Relaxed structures from a DFT study of H at the coincidence interface of Rh(111) with Ti-terminated TiN(111)

They can include metastable forms and reference structures, such as a clean host or a free molecule. Learned potentials proposed many of the starting structures, and made any amorphous part.

A slab (HN39Rh96Ti52, net moment 9.8 μB), relaxed in r2SCAN with the first 42 atoms held:
188
Lattice="10.7495 0 0 -5.3747 9.3093 0 0 0 33.36" pbc="T T F"
N -0.822 3.368 12.535
N 2.042 4.051 12.544
N -2.903 5.515 12.544
N -0.008 6.21 12.513
N 2.861 6.926 12.535
N -2.062 8.337 12.535
N 0.837 9.066 12.544
N 9.095 0.505 12.559
N 1.25 1.18 12.559
N 4.157 1.887 12.59
N 7.029 2.67 12.59
N 4.915 4.766 12.59
N 5.756 7.637 12.559
Ti 10.742 0.004 13.714
Ti 2.906 0.68 13.732
Ti 5.868 1.401 13.734
Ti 8.7 2.19 13.732
Ti 0.792 2.842 13.739
Ti 3.639 3.526 13.734
Ti 6.594 4.394 13.734
Ti -1.244 5.057 13.727
Ti 1.609 5.716 13.727
Ti 4.495 6.453 13.732
Ti -3.324 7.202 13.739
Ti -0.388 7.858 13.727
Ti 2.509 8.586 13.739
Rh -0.04 1.537 15.825
Rh -0.008 6.21 15.833
Rh 4.056 8.519 15.825
Rh -4.039 8.576 15.825
Rh 8.003 1.464 15.874
Rh 2.625 1.646 15.874
Rh -1.332 3.81 15.857
Rh 1.386 3.95 15.861
Rh -2.662 6.133 15.861
Rh 5.472 6.212 15.874
Rh 2.733 6.264 15.857
Rh 1.253 8.548 15.861
Rh -1.425 8.557 15.857
Rh 5.28 1.582 15.988
Rh 6.731 3.795 15.988
Rh 4.089 3.945 15.988
H -0.008 6.21 5.519
Ti 10.741 0.004 6.498
Ti 2.89 0.714 6.507
Ti 5.778 1.428 6.508
Ti 8.677 2.159 6.506
Ti 0.82 2.862 6.501
Ti 3.706 3.59 6.507
Ti 6.614 4.303 6.507
Ti -1.239 5.023 6.509
Ti 1.636 5.738 6.509
Ti 4.532 6.449 6.506
Ti -3.323 7.167 6.502
Ti -0.421 7.87 6.509
Ti 2.477 8.603 6.501
N 4.538 0.253 7.636
N 7.435 0.964 7.631
N -0.42 1.675 7.63
N 2.476 2.388 7.631
N 5.367 3.107 7.631
N 8.253 3.817 7.636
N 0.407 4.537 7.63
N 3.309 5.252 7.636
N 6.189 5.971 7.631
N -1.665 6.688 7.63
N 1.234 7.407 7.63
N 4.125 8.122 7.63
N -3.73 8.835 7.63
Ti 9.088 0.485 8.841
Ti 1.235 1.196 8.841
Ti 4.13 1.913 8.849
Ti 7.021 2.633 8.849
Ti -0.84 3.349 8.841
Ti 2.061 4.061 8.841
Ti 4.951 4.777 8.849
Ti -2.903 5.494 8.841
Ti -0.008 6.21 8.849
Ti 2.887 6.921 8.841
Ti 5.778 7.641 8.841
Ti -2.07 8.362 8.841
Ti 0.82 9.076 8.841
N 10.741 0.004 10.095
N 2.889 0.716 10.097
N 5.783 1.44 10.105
N 8.677 2.158 10.097
N 0.825 2.867 10.091
N 3.715 3.58 10.105
N 6.602 4.302 10.105
N -1.249 5.016 10.089
N 1.647 5.733 10.089
N 4.534 6.449 10.097
N -3.32 7.161 10.091
N -0.422 7.883 10.089
N 2.471 8.603 10.091
Ti -0.411 1.68 11.342
Ti 4.117 8.127 11.342
Ti -3.729 8.824 11.342
Ti 4.551 0.238 11.36
Ti 7.446 0.97 11.359
Ti 2.476 2.375 11.359
Ti 5.367 3.108 11.387
Ti 8.26 3.836 11.359
Ti 0.413 4.538 11.352
Ti 3.289 5.248 11.36
Ti 6.178 5.977 11.359
Ti -1.666 6.682 11.353
Ti 1.229 7.411 11.352
Rh 1.329 0.796 18.114
Rh 6.672 0.759 18.148
Rh 9.39 0.765 18.114
Rh 0.009 3.123 18.119
Rh 2.682 3.154 18.147
Rh -1.328 5.418 18.137
Rh 6.751 5.411 18.148
Rh 1.34 5.463 18.137
Rh -2.689 7.74 18.119
Rh -0.032 7.752 18.137
Rh 2.659 7.769 18.119
Rh 5.386 7.762 18.114
Rh 3.983 0.775 18.154
Rh 5.368 3.108 18.191
Rh 8.081 3.075 18.154
Rh 4.04 5.474 18.154
Rh 2.666 0 20.32
Rh 5.35 0.003 20.331
Rh 8.052 0.006 20.318
Rh 10.743 0.004 20.309
Rh -1.338 2.321 20.32
Rh 1.341 2.333 20.318
Rh 4.016 2.335 20.34
Rh 6.713 2.322 20.34
Rh 8.067 4.643 20.331
Rh 0.004 4.656 20.322
Rh 2.689 4.676 20.331
Rh 5.376 4.664 20.34
Rh -1.357 6.979 20.322
Rh 1.334 6.996 20.322
Rh 4.029 7.002 20.32
Rh 6.712 6.982 20.318
Rh -0.002 1.553 22.525
Rh 2.679 1.553 22.528
Rh 5.369 1.554 22.531
Rh 8.063 1.553 22.528
Rh -1.344 3.881 22.524
Rh 1.34 3.884 22.522
Rh 4.026 3.885 22.532
Rh 6.717 3.883 22.531
Rh -2.691 6.21 22.523
Rh -0.004 6.21 22.519
Rh 2.683 6.215 22.524
Rh 5.371 6.216 22.528
Rh -4.038 8.537 22.525
Rh -1.352 8.535 22.524
Rh 1.338 8.538 22.522
Rh 4.028 8.54 22.525
Rh 1.336 0.779 24.709
Rh 4.023 0.779 24.705
Rh 6.712 0.779 24.705
Rh 9.4 0.78 24.709
Rh -0.004 3.106 24.705
Rh 2.68 3.107 24.705
Rh 5.368 3.107 24.707
Rh 8.057 3.106 24.705
Rh -1.349 5.433 24.703
Rh 1.338 5.436 24.703
Rh 4.025 5.437 24.706
Rh 6.712 5.435 24.705
Rh -2.696 7.76 24.705
Rh -0.008 7.762 24.703
Rh 2.68 7.764 24.705
Rh 5.367 7.763 24.709
Rh -0.002 0.004 26.863
Rh 2.686 0.002 26.861
Rh 5.372 0.003 26.859
Rh 8.059 0.006 26.862
Rh -1.345 2.332 26.861
Rh 1.343 2.331 26.862
Rh 4.029 2.33 26.861
Rh 6.716 2.332 26.861
Rh -2.689 4.658 26.859
Rh -0.001 4.659 26.857
Rh 2.685 4.659 26.859
Rh 5.372 4.658 26.861
Rh -1.346 6.985 26.857
Rh 1.34 6.987 26.857
Rh 4.027 6.987 26.861
Rh 6.715 6.985 26.862

A slab (HN39Rh96Ti52, net moment 9.8 μB), relaxed in r2SCAN with the first 42 atoms held:
188
Lattice="10.7495 0 0 -5.3747 9.3093 0 0 0 33.36" pbc="T T F"
N -0.822 3.368 12.535
N 2.042 4.051 12.544
N -2.903 5.515 12.544
N -0.008 6.21 12.513
N 2.861 6.926 12.535
N -2.062 8.337 12.535
N 0.837 9.066 12.544
N 9.095 0.505 12.559
N 1.25 1.18 12.559
N 4.157 1.887 12.59
N 7.029 2.67 12.59
N 4.915 4.766 12.59
N 5.756 7.637 12.559
Ti 10.742 0.004 13.714
Ti 2.906 0.68 13.732
Ti 5.868 1.401 13.734
Ti 8.7 2.19 13.732
Ti 0.792 2.842 13.739
Ti 3.639 3.526 13.734
Ti 6.594 4.394 13.734
Ti -1.244 5.057 13.727
Ti 1.609 5.716 13.727
Ti 4.495 6.453 13.732
Ti -3.324 7.202 13.739
Ti -0.388 7.858 13.727
Ti 2.509 8.586 13.739
Rh -0.04 1.537 15.825
Rh -0.008 6.21 15.833
Rh 4.056 8.519 15.825
Rh -4.039 8.576 15.825
Rh 8.003 1.464 15.874
Rh 2.625 1.646 15.874
Rh -1.332 3.81 15.857
Rh 1.386 3.95 15.861
Rh -2.662 6.133 15.861
Rh 5.472 6.212 15.874
Rh 2.733 6.264 15.857
Rh 1.253 8.548 15.861
Rh -1.425 8.557 15.857
Rh 5.28 1.582 15.988
Rh 6.731 3.795 15.988
Rh 4.089 3.945 15.988
H 4.125 8.12 5.352
Ti 2.873 0.716 6.503
Ti 5.79 1.429 6.507
Ti 8.674 2.153 6.505
Ti 0.815 2.853 6.503
Ti 3.716 3.599 6.507
Ti 6.595 4.312 6.508
Ti -1.249 5.016 6.502
Ti 1.647 5.735 6.504
Ti 4.53 6.49 6.495
Ti -3.317 7.164 6.503
Ti -0.408 7.887 6.503
Ti 2.512 8.587 6.494
Ti 5.335 9.286 6.492
N 4.54 0.246 7.627
N 7.437 0.959 7.628
N -0.421 1.671 7.627
N 2.477 2.389 7.626
N 5.366 3.107 7.63
N 8.256 3.823 7.629
N 0.409 4.536 7.625
N 3.302 5.259 7.629
N 6.187 5.974 7.63
N -1.662 6.691 7.625
N 1.238 7.408 7.626
N -3.734 8.834 7.625
N 4.125 8.122 7.7
Ti 1.234 1.195 8.84
Ti 4.13 1.914 8.846
Ti 7.019 2.636 8.848
Ti -0.837 3.349 8.841
Ti 2.058 4.056 8.839
Ti 4.95 4.777 8.85
Ti -2.905 5.498 8.841
Ti -0.008 6.21 8.836
Ti -2.071 8.36 8.839
Ti 0.824 9.078 8.841
Ti 9.084 0.497 8.851
Ti 2.878 6.915 8.852
Ti 5.79 7.64 8.851
N 10.742 0.005 10.098
N 2.89 0.715 10.096
N 5.783 1.441 10.104
N 8.675 2.162 10.099
N 0.824 2.865 10.091
N 3.714 3.581 10.104
N 6.602 4.302 10.104
N -1.249 5.017 10.086
N 1.644 5.73 10.09
N 4.534 6.449 10.1
N -3.318 7.162 10.094
N -0.421 7.883 10.086
N 2.472 8.604 10.095
Ti -0.409 1.681 11.344
Ti 0.414 4.54 11.35
Ti -1.666 6.682 11.35
Ti 4.117 8.126 11.344
Ti -3.728 8.826 11.344
Ti 4.551 0.238 11.359
Ti 7.445 0.971 11.361
Ti 2.478 2.375 11.358
Ti 5.367 3.107 11.385
Ti 8.26 3.835 11.358
Ti 3.29 5.248 11.362
Ti 6.177 5.975 11.361
Ti 1.227 7.412 11.353
Rh 1.329 0.796 18.114
Rh 6.672 0.759 18.148
Rh 9.39 0.765 18.114
Rh 0.009 3.123 18.119
Rh 2.682 3.153 18.148
Rh -1.328 5.418 18.137
Rh 6.751 5.411 18.148
Rh 1.34 5.462 18.137
Rh -2.689 7.74 18.119
Rh -0.032 7.751 18.137
Rh 2.659 7.769 18.119
Rh 5.386 7.762 18.114
Rh 3.984 0.774 18.155
Rh 5.368 3.107 18.191
Rh 8.081 3.075 18.154
Rh 4.04 5.473 18.155
Rh 2.666 -0.001 20.32
Rh 5.35 0.003 20.332
Rh 8.053 0.006 20.318
Rh 10.743 0.004 20.309
Rh -1.338 2.32 20.32
Rh 1.341 2.333 20.318
Rh 4.016 2.335 20.34
Rh 6.713 2.322 20.34
Rh 8.067 4.643 20.332
Rh 0.004 4.656 20.323
Rh 2.689 4.675 20.331
Rh 5.376 4.664 20.34
Rh -1.357 6.979 20.323
Rh 1.335 6.996 20.323
Rh 4.029 7.002 20.32
Rh 6.712 6.982 20.318
Rh -0.002 1.553 22.526
Rh 2.679 1.552 22.529
Rh 5.369 1.553 22.532
Rh 8.063 1.553 22.529
Rh -1.343 3.88 22.524
Rh 1.34 3.883 22.523
Rh 4.026 3.885 22.532
Rh 6.717 3.882 22.532
Rh -2.691 6.209 22.523
Rh -0.004 6.21 22.52
Rh 2.683 6.215 22.524
Rh 5.371 6.215 22.529
Rh -4.038 8.537 22.526
Rh -1.352 8.535 22.524
Rh 1.339 8.538 22.523
Rh 4.028 8.54 22.526
Rh 1.337 0.779 24.71
Rh 4.023 0.779 24.706
Rh 6.712 0.779 24.705
Rh 9.401 0.78 24.709
Rh -0.004 3.106 24.705
Rh 2.68 3.107 24.705
Rh 5.369 3.107 24.707
Rh 8.058 3.106 24.706
Rh -1.349 5.433 24.703
Rh 1.338 5.436 24.703
Rh 4.025 5.437 24.706
Rh 6.712 5.435 24.705
Rh -2.695 7.76 24.705
Rh -0.008 7.761 24.703
Rh 2.68 7.764 24.705
Rh 5.368 7.763 24.71
Rh -0.002 0.004 26.864
Rh 2.686 0.002 26.862
Rh 5.372 0.003 26.859
Rh 8.059 0.006 26.862
Rh -1.344 2.332 26.861
Rh 1.344 2.331 26.862
Rh 4.03 2.33 26.861
Rh 6.717 2.332 26.861
Rh -2.689 4.658 26.859
Rh -0.001 4.659 26.858
Rh 2.685 4.659 26.859
Rh 5.372 4.658 26.861
Rh -1.346 6.985 26.858
Rh 1.341 6.987 26.858
Rh 4.028 6.987 26.862
Rh 6.715 6.984 26.862

A slab (HN39Rh96Ti52, net moment 10.7 μB), relaxed in r2SCAN with the first 42 atoms held:
188
Lattice="10.7495 0 0 -5.3747 9.3093 0 0 0 33.36" pbc="T T F"
N -0.822 3.368 12.535
N 2.042 4.051 12.544
N -2.903 5.515 12.544
N -0.008 6.21 12.513
N 2.861 6.926 12.535
N -2.062 8.337 12.535
N 0.837 9.066 12.544
N 9.095 0.505 12.559
N 1.25 1.18 12.559
N 4.157 1.887 12.59
N 7.029 2.67 12.59
N 4.915 4.766 12.59
N 5.756 7.637 12.559
Ti 10.742 0.004 13.714
Ti 2.906 0.68 13.732
Ti 5.868 1.401 13.734
Ti 8.7 2.19 13.732
Ti 0.792 2.842 13.739
Ti 3.639 3.526 13.734
Ti 6.594 4.394 13.734
Ti -1.244 5.057 13.727
Ti 1.609 5.716 13.727
Ti 4.495 6.453 13.732
Ti -3.324 7.202 13.739
Ti -0.388 7.858 13.727
Ti 2.509 8.586 13.739
Rh -0.04 1.537 15.825
Rh -0.008 6.21 15.833
Rh 4.056 8.519 15.825
Rh -4.039 8.576 15.825
Rh 8.003 1.464 15.874
Rh 2.625 1.646 15.874
Rh -1.332 3.81 15.857
Rh 1.386 3.95 15.861
Rh -2.662 6.133 15.861
Rh 5.472 6.212 15.874
Rh 2.733 6.264 15.857
Rh 1.253 8.548 15.861
Rh -1.425 8.557 15.857
Rh 5.28 1.582 15.988
Rh 6.731 3.795 15.988
Rh 4.089 3.945 15.988
Ti 10.741 0.005 6.5
Ti 2.886 0.721 6.504
Ti 5.779 1.438 6.508
Ti 8.673 2.152 6.504
Ti 0.819 2.868 6.503
Ti 3.713 3.585 6.508
Ti 6.606 4.3 6.508
Ti -1.249 5.016 6.503
Ti 1.647 5.734 6.503
Ti 4.54 6.449 6.504
Ti -3.317 7.165 6.503
Ti -0.423 7.883 6.503
Ti 2.472 8.599 6.503
N 4.541 0.244 7.633
N 7.434 0.962 7.633
N -0.42 1.676 7.63
N 2.475 2.39 7.633
N 5.367 3.107 7.636
N 8.26 3.824 7.633
N 0.407 4.538 7.629
N 3.3 5.255 7.633
N 6.191 5.971 7.633
N -1.664 6.688 7.629
N 1.233 7.406 7.629
N 4.125 8.121 7.63
N -3.729 8.835 7.63
Ti 9.088 0.484 8.842
Ti 1.235 1.196 8.841
Ti -0.837 3.348 8.843
Ti 2.059 4.058 8.843
Ti -2.905 5.497 8.843
Ti -0.008 6.211 8.838
Ti 2.886 6.925 8.843
Ti 5.778 7.642 8.841
Ti -2.073 8.36 8.843
Ti 0.823 9.077 8.843
Ti 4.13 1.913 8.851
Ti 7.02 2.633 8.851
Ti 4.952 4.776 8.851
N 10.742 0.004 10.096
N 2.889 0.716 10.098
N 5.783 1.44 10.106
N 8.677 2.158 10.098
N 0.825 2.866 10.093
N 3.715 3.581 10.106
N 6.603 4.301 10.106
N -1.249 5.017 10.088
N 1.646 5.733 10.088
N 4.534 6.449 10.098
N -3.321 7.162 10.093
N -0.421 7.882 10.088
N 2.472 8.604 10.093
Ti -0.411 1.68 11.343
Ti 4.117 8.126 11.343
Ti -3.729 8.825 11.343
Ti 4.551 0.238 11.36
Ti 7.446 0.971 11.359
Ti 2.477 2.375 11.359
Ti 5.367 3.107 11.387
Ti 8.26 3.836 11.36
Ti 0.413 4.539 11.351
Ti 3.289 5.249 11.36
Ti 6.177 5.977 11.359
Ti -1.665 6.681 11.351
Ti 1.229 7.411 11.352
Rh 1.328 0.796 18.114
Rh 6.672 0.759 18.148
Rh 9.39 0.765 18.114
Rh 0.009 3.123 18.119
Rh 2.682 3.154 18.148
Rh -1.328 5.418 18.137
Rh 6.75 5.411 18.148
Rh 1.341 5.462 18.137
Rh -2.689 7.74 18.119
Rh -0.032 7.752 18.137
Rh 2.659 7.769 18.119
Rh 5.385 7.762 18.114
Rh 3.984 0.775 18.154
Rh 5.369 3.108 18.191
Rh 8.081 3.075 18.154
Rh 4.04 5.473 18.155
Rh 2.665 0 20.32
Rh 5.35 0.003 20.332
Rh 8.052 0.007 20.319
Rh 10.743 0.005 20.309
Rh -1.339 2.32 20.322
Rh 1.34 2.331 20.318
Rh 4.017 2.334 20.34
Rh 6.714 2.322 20.341
Rh 8.067 4.643 20.332
Rh 0.002 4.656 20.322
Rh 2.689 4.676 20.331
Rh 5.378 4.664 20.34
Rh -1.358 6.979 20.322
Rh 1.333 6.998 20.323
Rh 4.029 7.004 20.32
Rh 6.712 6.983 20.318
Rh -0.002 1.554 22.528
Rh 2.679 1.553 22.527
Rh 5.369 1.554 22.534
Rh 8.063 1.554 22.531
Rh -1.343 3.88 22.526
Rh 1.342 3.885 22.517
Rh 4.024 3.887 22.526
Rh 6.717 3.882 22.534
Rh -2.691 6.21 22.523
Rh -0.004 6.211 22.518
Rh 2.683 6.213 22.518
Rh 5.37 6.216 22.528
Rh -4.038 8.537 22.525
Rh -1.352 8.536 22.523
Rh 1.339 8.538 22.525
Rh 4.027 8.541 22.528
Rh 1.335 0.779 24.709
Rh 4.024 0.779 24.705
Rh 6.714 0.78 24.713
Rh 9.399 0.782 24.717
Rh -0.006 3.106 24.704
Rh 2.68 3.108 24.703
Rh 5.37 3.107 24.707
Rh 8.058 3.105 24.713
Rh -1.35 5.432 24.703
Rh 1.338 5.436 24.7
Rh 4.024 5.438 24.703
Rh 6.713 5.435 24.704
Rh -2.695 7.761 24.702
Rh -0.007 7.763 24.702
Rh 2.68 7.766 24.704
Rh 5.367 7.765 24.709
Rh 2.686 0.002 26.86
Rh -1.318 2.348 26.888
Rh 1.348 2.331 26.86
Rh 4.026 2.331 26.858
Rh 6.69 2.349 26.886
Rh -2.689 4.675 26.861
Rh 0.001 4.663 26.855
Rh 2.685 4.66 26.856
Rh 5.37 4.663 26.858
Rh -4.033 6.986 26.859
Rh -1.346 6.986 26.856
Rh 1.339 6.984 26.855
Rh 4.03 6.984 26.86
Rh -5.362 9.306 26.866
Rh -0.015 9.305 26.861
Rh 2.686 9.285 26.888
H 8.055 1.56 27.838

A slab (HN39Rh96Ti52, net moment 10.5 μB), relaxed in r2SCAN with the first 42 atoms held:
188
Lattice="10.7495 0 0 -5.3747 9.3093 0 0 0 33.36" pbc="T T F"
N -0.822 3.368 12.535
N 2.042 4.051 12.544
N -2.903 5.515 12.544
N -0.008 6.21 12.513
N 2.861 6.926 12.535
N -2.062 8.337 12.535
N 0.837 9.066 12.544
N 9.095 0.505 12.559
N 1.25 1.18 12.559
N 4.157 1.887 12.59
N 7.029 2.67 12.59
N 4.915 4.766 12.59
N 5.756 7.637 12.559
Ti 10.742 0.004 13.714
Ti 2.906 0.68 13.732
Ti 5.868 1.401 13.734
Ti 8.7 2.19 13.732
Ti 0.792 2.842 13.739
Ti 3.639 3.526 13.734
Ti 6.594 4.394 13.734
Ti -1.244 5.057 13.727
Ti 1.609 5.716 13.727
Ti 4.495 6.453 13.732
Ti -3.324 7.202 13.739
Ti -0.388 7.858 13.727
Ti 2.509 8.586 13.739
Rh -0.04 1.537 15.825
Rh -0.008 6.21 15.833
Rh 4.056 8.519 15.825
Rh -4.039 8.576 15.825
Rh 8.003 1.464 15.874
Rh 2.625 1.646 15.874
Rh -1.332 3.81 15.857
Rh 1.386 3.95 15.861
Rh -2.662 6.133 15.861
Rh 5.472 6.212 15.874
Rh 2.733 6.264 15.857
Rh 1.253 8.548 15.861
Rh -1.425 8.557 15.857
Rh 5.28 1.582 15.988
Rh 6.731 3.795 15.988
Rh 4.089 3.945 15.988
Ti 10.741 0.005 6.5
Ti 2.886 0.721 6.504
Ti 5.779 1.438 6.508
Ti 8.673 2.153 6.504
Ti 0.819 2.868 6.503
Ti 3.713 3.585 6.508
Ti 6.606 4.3 6.508
Ti -1.249 5.016 6.503
Ti 1.647 5.734 6.503
Ti 4.54 6.449 6.504
Ti -3.317 7.165 6.503
Ti -0.423 7.883 6.503
Ti 2.472 8.599 6.503
N 4.54 0.244 7.633
N 7.434 0.962 7.633
N -0.42 1.676 7.63
N 2.475 2.39 7.633
N 5.367 3.107 7.637
N 8.26 3.824 7.633
N 0.407 4.538 7.63
N 3.3 5.255 7.633
N 6.191 5.971 7.633
N -1.664 6.688 7.63
N 1.233 7.406 7.63
N 4.125 8.121 7.63
N -3.729 8.835 7.63
Ti 9.088 0.485 8.842
Ti 1.235 1.196 8.842
Ti -0.837 3.348 8.843
Ti 2.059 4.058 8.843
Ti -2.905 5.497 8.843
Ti -0.008 6.211 8.838
Ti 2.886 6.925 8.843
Ti 5.778 7.642 8.842
Ti -2.073 8.36 8.843
Ti 0.823 9.077 8.843
Ti 4.13 1.913 8.851
Ti 7.02 2.633 8.851
Ti 4.951 4.776 8.851
N 10.742 0.004 10.096
N 2.889 0.716 10.098
N 5.783 1.44 10.106
N 8.677 2.158 10.098
N 0.825 2.866 10.093
N 3.715 3.581 10.106
N 6.603 4.301 10.106
N -1.249 5.017 10.088
N 1.646 5.733 10.089
N 4.534 6.449 10.098
N -3.321 7.162 10.093
N -0.421 7.882 10.089
N 2.472 8.604 10.093
Ti -0.411 1.68 11.343
Ti 4.117 8.126 11.343
Ti -3.729 8.825 11.343
Ti 4.551 0.238 11.36
Ti 7.446 0.971 11.359
Ti 2.477 2.375 11.359
Ti 5.367 3.107 11.387
Ti 8.26 3.836 11.36
Ti 0.413 4.539 11.351
Ti 3.289 5.249 11.361
Ti 6.177 5.977 11.359
Ti -1.665 6.681 11.351
Ti 1.229 7.411 11.352
Rh 1.329 0.796 18.113
Rh 6.672 0.759 18.148
Rh 9.39 0.765 18.114
Rh 0.009 3.124 18.119
Rh 2.682 3.154 18.148
Rh -1.328 5.419 18.138
Rh 6.751 5.411 18.148
Rh 1.34 5.462 18.138
Rh -2.688 7.74 18.119
Rh -0.032 7.752 18.138
Rh 2.659 7.769 18.119
Rh 5.385 7.762 18.114
Rh 3.984 0.775 18.155
Rh 5.368 3.108 18.192
Rh 8.081 3.075 18.154
Rh 4.04 5.473 18.155
Rh 2.665 0.001 20.319
Rh 5.35 0.005 20.332
Rh 8.053 0.007 20.317
Rh 10.743 0.005 20.308
Rh -1.339 2.32 20.319
Rh 1.341 2.333 20.317
Rh 4.017 2.336 20.342
Rh 6.712 2.323 20.342
Rh 8.066 4.643 20.332
Rh 0.004 4.655 20.324
Rh 2.69 4.675 20.332
Rh 5.376 4.663 20.342
Rh -1.359 6.98 20.325
Rh 1.335 6.997 20.325
Rh 4.029 7.003 20.319
Rh 6.711 6.983 20.317
Rh -0.002 1.554 22.525
Rh 2.679 1.553 22.528
Rh 5.369 1.554 22.537
Rh 8.063 1.553 22.527
Rh -1.342 3.882 22.521
Rh 1.34 3.884 22.52
Rh 4.026 3.886 22.537
Rh 6.718 3.883 22.537
Rh -2.69 6.211 22.521
Rh -0.004 6.211 22.521
Rh 2.682 6.216 22.521
Rh 5.371 6.216 22.528
Rh -4.038 8.537 22.525
Rh -1.352 8.535 22.521
Rh 1.339 8.537 22.52
Rh 4.028 8.541 22.525
Rh 1.337 0.779 24.707
Rh 4.023 0.781 24.705
Rh 6.712 0.782 24.705
Rh 9.4 0.781 24.707
Rh -0.004 3.107 24.704
Rh 2.683 3.107 24.705
Rh 5.369 3.108 24.717
Rh 8.056 3.106 24.705
Rh -1.351 5.432 24.702
Rh 1.34 5.435 24.702
Rh 4.027 5.436 24.705
Rh 6.711 5.435 24.705
Rh -2.695 7.761 24.705
Rh -0.008 7.764 24.702
Rh 2.681 7.765 24.704
Rh 5.368 7.763 24.707
Rh -0.002 0.005 26.86
Rh 2.685 0.002 26.86
Rh 8.061 0.006 26.86
Rh -1.342 2.333 26.86
Rh 1.343 2.332 26.86
Rh 4.007 2.317 26.896
Rh 6.742 2.318 26.896
Rh -2.676 4.666 26.855
Rh 0 4.66 26.856
Rh 2.673 4.668 26.854
Rh 5.373 4.688 26.897
Rh -4.033 6.987 26.86
Rh -1.346 6.986 26.856
Rh 1.341 6.987 26.856
Rh 4.028 6.989 26.86
Rh -0.002 9.298 26.855
H 5.374 3.109 27.836
